Relaxed crystal structures

AlGeAsO6 (Pmn21), relaxed in r2SCAN:
{"group": "Pmn2_1", "cell": {"a": 2.829, "b": 4.422, "c": 13.207}, "sites": [["Al", "2a", 0, 0.2737, 0], ["As", "2a", 0, 0.2586, 0.3338], ["Ge", "2a", 0, 0.2116, 0.6551], ["O", "2a", 0, 0.5792, 0.1019], ["O", "2a", 0, 0.9457, 0.8928], ["O", "2a", 0, 0.5388, 0.4297], ["O", "2a", 0, 0.9607, 0.2332], ["O", "2a", 0, 0.5549, 0.7669], ["O", "2a", 0, 0.9181, 0.5604]]}

AlGeAsO6 (P1), relaxed in r2SCAN:
{"group": "P1", "cell": {"a": 4.867, "b": 5.059, "c": 5.633, "alpha": 90.15, "beta": 89.52, "gamma": 117.2}, "sites": [["Al", "1a", 0.455, 0, 0.6667], ["Ge", "1a", 0.0005, 0.4605, 0.3542], ["As", "1a", 0.5506, 0.5469, 0.0001], ["O", "1a", 0.3984, 0.2967, 0.7847], ["O", "1a", 0.7249, 0.1192, 0.4384], ["O", "1a", 0.9011, 0.5842, 0.0837], ["O", "1a", 0.3307, 0.4236, 0.2509], ["O", "1a", 0.105, 0.7272, 0.5677], ["O", "1a", 0.593, 0.8761, 0.9122]]}
